Relaxed structures from a DFT study of these cases:
- a top Hf atom (originally bonded to 4 O and 3 Cl) carrying 4 acac (the surface has 4 Cl fewer) on chlorinated monoclinic HfO2(-111), with 9.2 Cl per nm²
- a top Hf atom (originally bonded to 4 O and 3 Cl) carrying 3 acac (the surface has 3 Cl fewer) on chlorinated monoclinic HfO2(-111), with 9.2 Cl per nm²
- the reaction Hf(acac)3* + Cl* + Hacac(g) → Hf(acac)4* + HCl(g) at a top Hf atom (originally bonded to 4 O and 3 Cl) on chlorinated monoclinic HfO2(-111), with 9.2 Cl per nm²
- the reaction Hf(acac)4* → Hf vacancy + Hf(acac)4(g) at a top Hf atom (originally bonded to 4 O and 3 Cl) on chlorinated monoclinic HfO2(-111), with 9.2 Cl per nm²
- the reaction Hf* + 4 Cl* → Hf vacancy + HfCl4(g) at a top Hf atom (originally bonded to 4 O and 3 Cl) on chlorinated monoclinic HfO2(-111), with 9.2 Cl per nm²
- the reaction Hf* + 4 Cl* + 4 Hacac(g) → Hf vacancy + Hf(acac)4(g) + 4 HCl(g) at a top Hf atom (originally bonded to 4 O and 3 Cl) on chlorinated monoclinic HfO2(-111), with 9.2 Cl per nm²

They can include metastable forms and reference structures, such as a clean host or a free molecule. Learned potentials proposed many of the starting structures, and made any amorphous part.

A slab (C20Cl20H28Hf36O68), relaxed in r2SCAN+rVV10 with the first 42 atoms held:
172
Lattice="11.8704 0 0 -4.9449 11.0328 0 0 0 30" pbc="T T F"
Cl 4.511 2.11 6
Cl -1.092 5.788 6.001
Cl 5.171 9.465 6
Cl -0.351 2.509 6.469
Cl 5.913 6.187 6.468
Cl 0.31 9.863 6.469
Cl 7.944 3.608 6.684
Cl 2.34 7.286 6.684
Cl -3.265 10.963 6.684
Cl 7.888 0.628 6.99
Cl 2.283 4.305 6.99
Cl -3.322 7.982 6.99
O 10.39 0.469 8.192
Hf 9.594 2.335 8.177
O 4.785 4.146 8.191
Hf 3.989 6.012 8.177
O -0.821 7.824 8.192
Hf -1.616 9.69 8.177
Hf 3.752 2.41 8.281
Hf -1.853 6.087 8.281
Hf 4.413 9.765 8.281
O 4.139 0.48 8.472
O -1.466 4.158 8.473
O 4.799 7.835 8.473
Hf 6.124 0.074 8.667
Hf 0.519 3.752 8.666
Hf 6.784 7.429 8.666
O 1.78 2.051 8.759
O 8.045 5.729 8.76
O 2.44 9.406 8.759
Hf 0.452 0.42 8.874
Hf 6.717 4.098 8.874
Hf 1.112 7.775 8.874
O 5.896 2.092 9.122
O 0.29 5.77 9.121
O 6.556 9.447 9.121
O -0.585 2.196 9.509
O 5.681 5.873 9.509
O 0.076 9.551 9.509
O 8.383 2.891 9.671
O 2.777 6.569 9.671
O -2.828 10.246 9.671
O 3.766 2.939 10.361
O -1.851 6.586 10.42
O 4.437 10.284 10.367
O 6.607 0.203 10.733
O 0.992 3.865 10.741
O 7.297 7.539 10.741
O 0.212 0.272 10.983
O 6.501 3.993 10.975
O 0.881 7.646 10.985
Hf 5.439 2.03 11.244
Hf 6.109 9.354 11.247
Hf -0.161 5.723 11.318
O 4.841 7.753 11.355
O 4.194 0.414 11.463
O -1.417 4.091 11.502
Hf -0.299 2.306 11.627
Hf 5.994 5.985 11.579
Hf 0.385 9.648 11.623
Hf 8.514 3.518 11.732
Hf 2.919 7.192 11.711
Hf -2.687 10.834 11.665
Hf 8.379 0.087 11.915
O 9.66 1.694 11.875
Hf 2.776 3.775 11.917
O 4.09 5.369 11.913
O -1.549 9.053 11.863
Hf -2.749 7.387 12.034
O 2.417 9.204 12.25
O 1.728 1.824 12.26
O 7.971 5.531 12.406
O 7.209 1.978 12.463
O 1.637 5.589 12.492
O -3.951 9.254 12.5
O 4.464 2.83 12.843
O 5.113 10.125 12.849
O -1.034 6.574 12.938
O 0.449 10.085 13.643
O -0.203 2.846 13.706
O 8.864 3.548 13.846
O 3.12 7.308 13.756
O -2.308 10.997 13.787
Cl 5.959 6.98 13.927
O 7.947 0.035 13.975
O 2.39 3.662 13.994
O -3.074 7.414 14.217
O 0.223 0.091 14.349
Hf 1.507 1.718 14.387
O 6.443 3.905 14.522
Hf 2.252 9.045 14.452
Hf -3.507 9.414 14.541
Hf 7.58 2.011 14.575
Hf 2.225 5.703 14.587
Hf 7.872 5.383 14.654
Hf 4.474 3.294 14.81
Hf 5.103 10.605 14.789
O 0.894 7.452 14.895
O 5.712 1.511 15.093
O 9.606 1.468 15.116
Hf -0.589 10.987 15.082
Hf -1.4 3.337 15.229
Hf -1.096 7.152 15.189
O -2.026 5.298 15.27
O 3.857 5.075 15.445
O -1.673 9.2 15.385
O 3.244 1.696 15.485
O 3.876 9.263 15.52
Cl 0.566 4.914 16.267
Cl 6.763 9.293 16.423
Cl 0.271 1.944 16.661
Cl 1.068 10.003 16.668
Cl 8.32 3.1 16.828
Cl 7.157 6.102 16.805
H 3.507 6.903 17.047
H 5.372 3.343 17.451
Cl -1.248 7.297 17.568
H 1.831 7.281 17.597
H 5.76 1.589 17.656
C 2.886 7.276 17.872
C 5.359 2.479 18.131
H 3.224 8.294 18.064
H 3.917 0.174 18.476
H -1.984 4.769 18.485
C 3.992 2.308 18.713
C 3.394 1.055 18.829
H -2.965 9.85 18.816
H 6.032 2.78 18.941
O 3.453 3.392 19.094
C 3.1 6.381 19.058
H -4.523 10.693 19.061
O 2.177 5.558 19.327
C 2.11 0.911 19.391
H 5.005 7.264 19.439
C -3.494 10.595 19.409
C 9.731 4.539 19.54
H 9.489 3.477 19.616
C 4.297 6.518 19.774
O 1.46 1.86 19.912
O 0.12 4.078 19.945
H 8.895 5.139 19.895
C -0.868 4.805 20.282
H -3.541 10.258 20.449
Hf 2.103 3.843 20.702
C 4.603 5.771 20.907
H 6.483 6.807 21.192
C -0.832 5.797 21.263
O 3.868 4.851 21.385
H -1.734 6.365 21.441
H 4.687 0.026 21.563
O 3.44 2.389 21.644
H 6.447 5.108 21.732
C 5.875 6.036 21.661
O 1.421 5.515 21.912
C 0.307 6.109 22.011
O 0.936 3.017 22.323
C 3.267 1.373 22.38
C 4.455 0.468 22.536
H 5.629 6.335 22.682
H 0.986 7.991 22.725
H 5.321 1.062 22.831
C 2.064 1.073 23.029
C 0.965 1.934 22.985
C 0.256 7.229 23.011
H 10.764 1.503 23.062
H -0.731 7.681 23.081
H -0.658 10.707 23.261
H 2.01 0.187 23.646
C -0.277 1.617 23.763
H 0.558 6.851 23.99
H -0.179 0.712 24.359
H -0.522 2.461 24.41

A slab (C20Cl20H28Hf36O68), relaxed in r2SCAN+rVV10 with the first 42 atoms held:
172
Lattice="11.8704 0 0 -4.9449 11.0328 0 0 0 30" pbc="T T F"
Cl 4.511 2.11 6
Cl -1.092 5.788 6.001
Cl 5.171 9.465 6
Cl -0.351 2.509 6.469
Cl 5.913 6.187 6.468
Cl 0.31 9.863 6.469
Cl 7.944 3.608 6.684
Cl 2.34 7.286 6.684
Cl -3.265 10.963 6.684
Cl 7.888 0.628 6.99
Cl 2.283 4.305 6.99
Cl -3.322 7.982 6.99
O 10.39 0.469 8.192
Hf 9.594 2.335 8.177
O 4.785 4.146 8.191
Hf 3.989 6.012 8.177
O -0.821 7.824 8.192
Hf -1.616 9.69 8.177
Hf 3.752 2.41 8.281
Hf -1.853 6.087 8.281
Hf 4.413 9.765 8.281
O 4.139 0.48 8.472
O -1.466 4.158 8.473
O 4.799 7.835 8.473
Hf 6.124 0.074 8.667
Hf 0.519 3.752 8.666
Hf 6.784 7.429 8.666
O 1.78 2.051 8.759
O 8.045 5.729 8.76
O 2.44 9.406 8.759
Hf 0.452 0.42 8.874
Hf 6.717 4.098 8.874
Hf 1.112 7.775 8.874
O 5.896 2.092 9.122
O 0.29 5.77 9.121
O 6.556 9.447 9.121
O -0.585 2.196 9.509
O 5.681 5.873 9.509
O 0.076 9.551 9.509
O 8.383 2.891 9.671
O 2.777 6.569 9.671
O -2.828 10.246 9.671
O 3.768 2.938 10.362
O -1.849 6.586 10.418
O 4.435 10.286 10.368
O 6.608 0.205 10.733
O 0.992 3.864 10.742
O 7.298 7.539 10.739
O 0.212 0.272 10.983
O 6.501 3.99 10.977
O 0.881 7.648 10.983
Hf 5.44 2.029 11.247
Hf 6.107 9.356 11.248
Hf -0.161 5.723 11.316
O 4.841 7.754 11.351
O 4.193 0.414 11.459
O -1.419 4.092 11.506
Hf -0.301 2.306 11.625
Hf 5.995 5.985 11.578
Hf 0.384 9.65 11.622
Hf 8.511 3.512 11.735
Hf 2.92 7.194 11.707
Hf -2.688 10.832 11.664
Hf 8.377 0.089 11.919
O 9.657 1.694 11.871
Hf 2.779 3.776 11.916
O 4.092 5.368 11.91
O -1.547 9.053 11.86
Hf -2.751 7.39 12.029
O 1.73 1.822 12.256
O 2.415 9.206 12.25
O 7.975 5.529 12.402
O 7.203 1.973 12.478
O 1.64 5.591 12.487
O -3.95 9.254 12.498
O 4.466 2.825 12.848
O 5.111 10.13 12.849
O -1.029 6.58 12.934
O 0.451 10.106 13.644
O -0.21 2.833 13.705
O 3.126 7.309 13.75
O 8.86 3.536 13.849
O -2.302 10.988 13.79
Cl 5.968 6.991 13.919
O 7.946 0.037 13.983
O 2.384 3.661 13.99
O -3.067 7.42 14.205
O 0.224 0.087 14.334
Hf 1.508 1.715 14.372
O 6.447 3.901 14.52
Hf 2.262 9.046 14.45
Hf -3.502 9.413 14.543
Hf 7.572 2.011 14.6
Hf 7.876 5.382 14.643
Hf 2.232 5.704 14.577
Hf 4.475 3.295 14.815
Hf 5.109 10.612 14.79
O 0.896 7.441 14.884
O 9.589 1.468 15.143
Hf -0.58 10.982 15.097
O 5.713 1.525 15.171
Hf -1.41 3.336 15.227
O -2.015 5.299 15.238
Hf -1.092 7.151 15.172
O 3.877 5.085 15.41
O -1.663 9.192 15.391
O 3.241 1.695 15.465
O 3.901 9.251 15.505
Cl 0.57 4.873 16.246
Cl 6.795 9.335 16.453
Cl 1.109 9.966 16.637
Cl 0.253 1.913 16.654
H 3.384 7.089 16.728
Cl 7.189 6.144 16.769
Cl 8.334 3.146 16.861
H 2.599 0.69 17.474
Cl -1.244 7.239 17.568
H 1.958 6.637 17.746
C 2.947 7.091 17.735
H 2.873 8.136 18.033
H -1.509 10.265 18.154
C 3.055 0.237 18.354
C 3.882 6.338 18.637
O 3.658 5.096 18.813
C 4.085 1.164 18.937
O 3.808 2.408 18.916
H 5.097 8.071 18.911
H 2.247 0.149 19.088
H -0.156 3.262 19.175
C 4.957 7.034 19.187
H -0.847 4.901 19.39
H 0.501 10.599 19.35
C 5.251 0.622 19.474
H 8.072 6.501 19.734
H 7.28 8.086 19.84
H 8.327 1.484 19.851
C -0.276 4.1 19.86
C 5.964 6.371 19.893
C 6.22 1.436 20.076
H 2.741 10.875 20.106
C 7.259 7.059 20.202
C 1.075 4.574 20.316
O 5.865 5.169 20.278
C 7.583 0.889 20.386
O 6.019 2.648 20.373
O 1.993 3.706 20.368
Hf 4.172 3.848 20.526
H 0.396 6.586 20.621
H -0.843 3.746 20.726
C 1.236 5.911 20.711
C 2.397 6.346 21.346
H 7.426 7.039 21.281
H 7.786 1.007 21.453
O 3.435 5.626 21.506
H 3.336 8.242 21.476
O 3.527 2.045 21.558
H 1.571 8.311 21.737
H -1.348 10.442 21.718
C 2.476 7.732 21.916
C 4.015 1.337 22.495
O 5.089 3.966 22.494
C -1.518 10.997 22.644
H 2.346 0.05 22.771
H 2.66 7.668 22.991
C 5.46 3.106 23.343
C 5.012 1.779 23.364
H -1.093 10.447 23.481
H 7.329 3.941 23.888
H 5.364 1.117 24.142
C 6.421 3.595 24.387
H 5.989 4.459 24.894
H 6.674 2.829 25.117

A slab (C20Cl20H28Hf36O68), relaxed in r2SCAN+rVV10 with the first 42 atoms held:
172
Lattice="11.8704 0 0 -4.9449 11.0328 0 0 0 30" pbc="T T F"
Cl 4.511 2.11 6
Cl -1.092 5.788 6.001
Cl 5.171 9.465 6
Cl -0.351 2.509 6.469
Cl 5.913 6.187 6.468
Cl 0.31 9.863 6.469
Cl 7.944 3.608 6.684
Cl 2.34 7.286 6.684
Cl -3.265 10.963 6.684
Cl 7.888 0.628 6.99
Cl 2.283 4.305 6.99
Cl -3.322 7.982 6.99
O 10.39 0.469 8.192
Hf 9.594 2.335 8.177
O 4.785 4.146 8.191
Hf 3.989 6.012 8.177
O -0.821 7.824 8.192
Hf -1.616 9.69 8.177
Hf 3.752 2.41 8.281
Hf -1.853 6.087 8.281
Hf 4.413 9.765 8.281
O 4.139 0.48 8.472
O -1.466 4.158 8.473
O 4.799 7.835 8.473
Hf 6.124 0.074 8.667
Hf 0.519 3.752 8.666
Hf 6.784 7.429 8.666
O 1.78 2.051 8.759
O 8.045 5.729 8.76
O 2.44 9.406 8.759
Hf 0.452 0.42 8.874
Hf 6.717 4.098 8.874
Hf 1.112 7.775 8.874
O 5.896 2.092 9.122
O 0.29 5.77 9.121
O 6.556 9.447 9.121
O -0.585 2.196 9.509
O 5.681 5.873 9.509
O 0.076 9.551 9.509
O 8.383 2.891 9.671
O 2.777 6.569 9.671
O -2.828 10.246 9.671
O 3.768 2.937 10.359
O -1.849 6.585 10.419
O 4.435 10.286 10.368
O 6.607 0.206 10.733
O 0.991 3.865 10.742
O 7.299 7.538 10.74
O 0.212 0.271 10.983
O 6.501 3.99 10.976
O 0.881 7.649 10.983
Hf 5.441 2.028 11.245
Hf 6.106 9.356 11.248
Hf -0.16 5.723 11.314
O 4.842 7.754 11.351
O 4.192 0.414 11.46
O -1.419 4.092 11.505
Hf -0.301 2.305 11.625
Hf 5.994 5.985 11.578
Hf 0.382 9.652 11.626
Hf 8.511 3.512 11.736
Hf 2.92 7.198 11.706
Hf -2.687 10.831 11.666
Hf 8.377 0.09 11.92
O 9.658 1.694 11.871
Hf 2.779 3.777 11.913
O 4.091 5.37 11.909
O -1.548 9.052 11.863
Hf -2.753 7.387 12.029
O 1.731 1.82 12.255
O 2.413 9.209 12.251
O 7.975 5.526 12.403
O 7.204 1.973 12.477
O 1.641 5.594 12.482
O -3.95 9.252 12.499
O 4.469 2.83 12.843
O 5.111 10.13 12.849
O -1.027 6.578 12.936
O -0.21 2.834 13.702
O 3.127 7.314 13.747
O 0.451 10.112 13.65
O 8.862 3.535 13.849
O -2.303 10.986 13.796
Cl 5.965 6.984 13.921
O 7.948 0.038 13.982
O 2.383 3.664 13.982
O -3.075 7.408 14.203
O 0.226 0.084 14.335
Hf 1.508 1.716 14.372
O 6.45 3.9 14.521
Hf 2.26 9.05 14.451
Hf -3.501 9.406 14.54
Hf 7.573 2.009 14.601
Hf 7.879 5.379 14.646
Hf 2.234 5.705 14.568
Hf 4.477 3.297 14.806
Hf 5.112 10.61 14.79
O 0.903 7.442 14.884
O 9.592 1.466 15.143
Hf -0.584 10.982 15.11
O 5.714 1.524 15.172
Hf -1.405 3.331 15.229
O -2.014 5.293 15.244
Hf -1.085 7.144 15.16
O 3.88 5.088 15.4
O -1.651 9.169 15.361
O 3.247 1.706 15.451
O 3.899 9.253 15.506
Cl 0.582 4.879 16.243
Cl 6.791 9.325 16.446
Cl 0.263 1.922 16.652
H 3.54 7.104 16.734
Cl 1.111 9.97 16.654
Cl 7.184 6.137 16.782
Cl 8.337 3.141 16.862
H 2.557 0.388 17.187
Cl -1.233 7.229 17.563
H 2.037 6.723 17.656
C 3.063 7.084 17.721
H -1.645 9.934 17.935
H 3.066 8.112 18.083
C -2.061 10.927 18.105
O 3.583 4.945 18.619
C 3.877 6.189 18.604
H -2.967 10.821 18.715
O 3.578 2.06 18.766
C 3.794 0.798 18.871
H -0.987 4.737 18.973
H -0.579 3.012 19.236
H 5.16 7.8 19.153
C 4.934 6.755 19.317
C 4.812 0.236 19.635
H 0.012 10.198 19.592
C -0.592 4.004 19.682
O 1.712 3.543 19.926
H 7.914 6.154 19.916
C 0.796 4.391 20.109
C 5.818 5.988 20.076
Hf 3.856 3.557 20.243
C 5.703 1.02 20.37
O 5.606 4.766 20.371
O 5.565 2.274 20.522
H -1.264 4.007 20.544
C 7.116 6.566 20.541
H 7.141 7.651 20.452
H 7.805 0.922 20.633
O 1.549 0.594 20.696
C 0.992 5.648 20.713
H 0.15 6.325 20.772
H 2.052 10.375 20.796
H 6.092 10.886 20.798
C 6.915 0.408 21.002
O 3.213 5.244 21.396
C 2.171 5.987 21.363
C 0.822 0.949 21.62
H 7.313 6.263 21.57
C 11.264 0.429 21.694
H 3.117 7.851 21.708
H 10.555 1.255 21.795
O 3.329 2.53 21.909
H 6.877 0.571 22.081
C 2.281 7.278 22.117
H 1.368 7.869 22.068
H 6.194 10.825 22.574
C 1.212 1.825 22.7
C 2.388 2.519 22.812
H 2.522 7.068 23.161
H 0.506 1.939 23.514
H 2.923 4.357 23.739
C 2.691 3.332 24.035
H 3.588 2.931 24.513
H 1.871 3.326 24.749

A slab (C20Cl20H28Hf36O68), relaxed in r2SCAN+rVV10 with the first 42 atoms held:
172
Lattice="11.8704 0 0 -4.9449 11.0328 0 0 0 30" pbc="T T F"
Cl 4.511 2.11 6
Cl -1.092 5.788 6.001
Cl 5.171 9.465 6
Cl -0.351 2.509 6.469
Cl 5.913 6.187 6.468
Cl 0.31 9.863 6.469
Cl 7.944 3.608 6.684
Cl 2.34 7.286 6.684
Cl -3.265 10.963 6.684
Cl 7.888 0.628 6.99
Cl 2.283 4.305 6.99
Cl -3.322 7.982 6.99
O 10.39 0.469 8.192
Hf 9.594 2.335 8.177
O 4.785 4.146 8.191
Hf 3.989 6.012 8.177
O -0.821 7.824 8.192
Hf -1.616 9.69 8.177
Hf 3.752 2.41 8.281
Hf -1.853 6.087 8.281
Hf 4.413 9.765 8.281
O 4.139 0.48 8.472
O -1.466 4.158 8.473
O 4.799 7.835 8.473
Hf 6.124 0.074 8.667
Hf 0.519 3.752 8.666
Hf 6.784 7.429 8.666
O 1.78 2.051 8.759
O 8.045 5.729 8.76
O 2.44 9.406 8.759
Hf 0.452 0.42 8.874
Hf 6.717 4.098 8.874
Hf 1.112 7.775 8.874
O 5.896 2.092 9.122
O 0.29 5.77 9.121
O 6.556 9.447 9.121
O -0.585 2.196 9.509
O 5.681 5.873 9.509
O 0.076 9.551 9.509
O 8.383 2.891 9.671
O 2.777 6.569 9.671
O -2.828 10.246 9.671
O 3.766 2.925 10.353
O -1.878 6.593 10.432
O 4.452 10.289 10.384
O 6.618 0.191 10.727
O 0.993 3.856 10.727
O 7.292 7.547 10.766
O 0.236 0.269 10.996
O 6.495 3.989 10.965
O 0.882 7.652 10.997
Hf 5.467 2.005 11.226
Hf -0.201 5.712 11.285
Hf 6.113 9.37 11.279
O 4.847 7.767 11.388
O 4.208 0.403 11.49
O -1.418 4.085 11.515
Hf -0.272 2.287 11.605
Hf 5.982 5.979 11.571
Hf 8.502 3.494 11.727
Hf 2.918 7.203 11.706
Hf 0.394 9.65 11.657
Hf -2.671 10.804 11.691
O -1.549 9.031 11.84
Hf 8.389 0.106 11.932
O 9.675 1.7 11.866
Hf 2.786 3.773 11.901
O 4.061 5.376 11.855
Hf -2.788 7.408 12.068
O 1.788 1.812 12.279
O 2.458 9.223 12.262
O 7.219 1.973 12.441
O 7.941 5.513 12.412
O 1.583 5.577 12.45
O -3.95 9.257 12.59
O 4.501 2.868 12.787
O 5.162 10.177 12.887
O -1.092 6.538 12.952
O -0.138 2.762 13.61
O 3.035 7.262 13.747
O 0.484 10.033 13.665
O -2.293 10.97 13.817
O 8.847 3.548 13.861
O 8.027 0.093 14.01
O 2.524 3.734 14.023
Cl 5.806 6.796 13.962
O -3.191 7.327 14.26
Hf 1.544 1.684 14.398
O 0.254 0.122 14.548
Hf 1.912 5.717 14.503
Hf 2.248 9.039 14.462
O 6.45 3.856 14.61
Hf 7.821 5.371 14.628
Hf 7.61 1.996 14.689
Hf 4.538 3.169 14.728
Hf -3.431 9.384 14.697
O 5.649 1.427 14.843
Hf 5.102 10.678 14.833
O 0.114 5.074 15.03
O 0.93 7.483 15.023
Hf -1.273 3.491 15.075
Hf -1.078 6.907 15.105
O -1.476 8.923 15.082
Hf -0.641 10.9 15.159
O 9.693 1.592 15.292
O 3.305 1.741 15.456
O -2.283 5.202 15.544
O 3.844 9.314 15.545
Cl 3.712 5.204 16.21
Cl 6.543 9.006 16.243
Cl 0.486 2.527 16.626
Cl 1.092 10.066 16.724
Cl 7.008 5.908 16.894
Cl -2.592 10.593 16.941
Cl 7.531 2.35 17.09
O -0.949 6.914 17.192
H 1.628 7.305 17.413
H 3.398 2.661 17.904
C -0.179 6.337 18.048
H 4.249 8.284 18.012
C 1.122 7.024 18.337
O 9.104 4.791 18.637
C -0.425 5.129 18.696
H 9.897 2.288 18.751
H 3.017 4.116 18.821
H 0.898 7.967 18.846
C 3.456 3.123 18.896
C -1.598 4.367 18.874
O 5.533 4.262 19.003
H 1.783 6.428 18.962
C 4.524 8.632 19.013
H 4.557 9.721 19.002
H 0.45 4.699 19.168
H -1.726 8.93 19.209
C 4.887 3.221 19.34
C 10.431 2.975 19.413
C 5.843 8.027 19.384
H -0.395 2.679 19.489
O 5.857 6.76 19.493
H 6.87 9.909 19.469
H 2.878 2.493 19.572
C 6.967 8.838 19.57
Hf 7.328 5.211 19.739
H 3.753 8.287 19.705
C -3.649 8.285 19.811
H 8.018 0.437 19.92
O 8.429 7.03 19.874
C 5.442 2.148 20.044
C -2.438 9.142 20.011
H -2.672 10.204 20.001
H 4.836 1.27 20.219
O 7.576 3.107 20.2
C 6.803 2.108 20.335
H 9.933 2.905 20.38
C 7.451 0.829 20.769
H -1.964 8.866 20.956
H 6.723 0.078 21.07
O 8.825 5.031 21.333
O 6.178 5.13 21.512
H 8.155 1.019 21.58
C 8.779 4.581 22.512
H -1.183 3.648 22.603
C 6.345 4.627 22.672
H 4.443 3.738 22.93
C 7.59 4.301 23.202
C -1.765 4.369 23.182
H -1.206 5.307 23.169
C 5.094 4.429 23.471
H 4.561 5.378 23.543
H 7.646 3.912 24.208
H 10.006 4.015 24.206
H 5.292 4.039 24.467

A slab (C20Cl20H28Hf36O68), relaxed in r2SCAN+rVV10 with the first 42 atoms held:
172
Lattice="11.8704 0 0 -4.9449 11.0328 0 0 0 30" pbc="T T F"
Cl 4.511 2.11 6
Cl -1.092 5.788 6.001
Cl 5.171 9.465 6
Cl -0.351 2.509 6.469
Cl 5.913 6.187 6.468
Cl 0.31 9.863 6.469
Cl 7.944 3.608 6.684
Cl 2.34 7.286 6.684
Cl -3.265 10.963 6.684
Cl 7.888 0.628 6.99
Cl 2.283 4.305 6.99
Cl -3.322 7.982 6.99
O 10.39 0.469 8.192
Hf 9.594 2.335 8.177
O 4.785 4.146 8.191
Hf 3.989 6.012 8.177
O -0.821 7.824 8.192
Hf -1.616 9.69 8.177
Hf 3.752 2.41 8.281
Hf -1.853 6.087 8.281
Hf 4.413 9.765 8.281
O 4.139 0.48 8.472
O -1.466 4.158 8.473
O 4.799 7.835 8.473
Hf 6.124 0.074 8.667
Hf 0.519 3.752 8.666
Hf 6.784 7.429 8.666
O 1.78 2.051 8.759
O 8.045 5.729 8.76
O 2.44 9.406 8.759
Hf 0.452 0.42 8.874
Hf 6.717 4.098 8.874
Hf 1.112 7.775 8.874
O 5.896 2.092 9.122
O 0.29 5.77 9.121
O 6.556 9.447 9.121
O -0.585 2.196 9.509
O 5.681 5.873 9.509
O 0.076 9.551 9.509
O 8.383 2.891 9.671
O 2.777 6.569 9.671
O -2.828 10.246 9.671
O 3.766 2.924 10.353
O -1.879 6.59 10.43
O 4.452 10.289 10.385
O 6.619 0.192 10.728
O 0.993 3.855 10.726
O 7.291 7.548 10.763
O 0.237 0.269 10.996
O 6.494 3.988 10.965
O 0.882 7.649 10.996
Hf 5.468 2.005 11.226
Hf -0.199 5.71 11.28
Hf 6.113 9.37 11.279
O 4.848 7.766 11.395
O 4.207 0.403 11.486
O -1.418 4.086 11.521
Hf -0.273 2.287 11.605
Hf 5.984 5.977 11.575
Hf 8.499 3.502 11.736
Hf 2.918 7.199 11.705
Hf 0.392 9.649 11.652
Hf -2.671 10.802 11.691
O -1.552 9.03 11.835
Hf 8.39 0.108 11.933
O 9.674 1.703 11.87
Hf 2.787 3.771 11.902
O 4.062 5.373 11.856
Hf -2.796 7.404 12.065
O 1.787 1.814 12.283
O 2.462 9.218 12.259
O 7.219 1.975 12.446
O 7.935 5.517 12.412
O 1.581 5.575 12.453
O -3.953 9.254 12.592
O 4.501 2.864 12.788
O -1.094 6.541 12.941
O 5.168 10.185 12.886
O -0.137 2.753 13.612
O 3.032 7.253 13.749
O 0.491 10.038 13.653
O -2.299 10.973 13.81
O 8.843 3.557 13.874
O 8.028 0.091 14.01
O 2.528 3.737 14.026
Cl 5.797 6.789 13.975
O -3.193 7.321 14.262
Hf 1.543 1.683 14.401
Hf 1.915 5.712 14.508
Hf 2.246 9.036 14.451
O 0.256 0.121 14.562
O 6.45 3.849 14.624
Hf 7.611 1.993 14.69
Hf 4.539 3.161 14.732
Hf 7.803 5.383 14.682
Hf -3.428 9.379 14.7
Hf 5.11 10.676 14.833
O 5.653 1.421 14.851
O 0.111 5.069 15.002
O 0.925 7.478 15.027
O -1.468 8.926 15.035
Hf -1.279 3.488 15.066
Hf -1.083 6.9 15.07
Hf -0.645 10.897 15.144
O 9.69 1.59 15.289
O 3.303 1.738 15.448
O 3.857 9.296 15.516
O -2.267 5.209 15.566
Cl 3.705 5.149 16.254
Cl 6.561 9.004 16.272
Cl 0.46 2.56 16.659
Cl 1.097 10.029 16.7
Cl 7.068 5.863 16.934
Cl -2.573 10.593 16.918
Cl 7.53 2.312 17.11
O -1.066 7.048 17.168
H 1.75 7.14 17.48
H 0.941 5.578 17.676
H 4.146 8.622 17.674
C 1.058 6.573 18.11
C -0.267 7.278 18.135
H -1.466 4.615 18.29
H 3.382 9.944 18.589
C 3.96 9.025 18.672
H 4.834 4.086 19.078
H 1.498 6.491 19.103
H 10.192 3.077 19.157
C -0.491 8.201 19.157
H 3.376 8.276 19.217
C -1.624 4.158 19.274
O -2.841 8.473 19.281
O 6.025 8.204 19.434
C 5.241 9.218 19.403
C -1.653 8.87 19.54
H 7.889 2.916 19.714
H 0.405 8.49 19.693
H -1.843 10.955 19.69
C 8.985 4.745 19.819
H 9.811 0.226 19.891
H 5.542 2.685 19.906
H -0.77 4.437 19.895
C 5.34 3.751 19.989
C 7.839 3.966 19.954
C 5.536 10.422 20.034
C 6.592 4.557 20.133
O 9.019 5.995 20.069
C -1.498 10.137 20.331
O 6.427 5.803 20.35
Hf 7.631 7.533 20.54
H -0.46 10.325 20.602
H 0.87 1.343 20.764
H 4.67 3.953 20.826
C 6.667 10.587 20.845
O 7.457 9.648 21.163
H -2.142 10.129 21.209
C 0.076 0.915 21.384
H 11.094 1.592 21.357
O -2.769 7.716 22.075
O 6.454 7.473 22.323
H 0.462 0.828 22.399
C -2.803 8.101 23.287
H -0.988 9.195 23.35
C 6.639 7.894 23.507
H -0.834 7.511 23.814
C -1.473 8.392 23.91
H 4.73 8.717 23.904
C 7.891 8.238 24.025
H 4.895 7.032 24.358
C 5.41 7.994 24.358
H -1.554 8.676 24.957
H 7.957 8.562 25.054
H 5.632 8.295 25.379
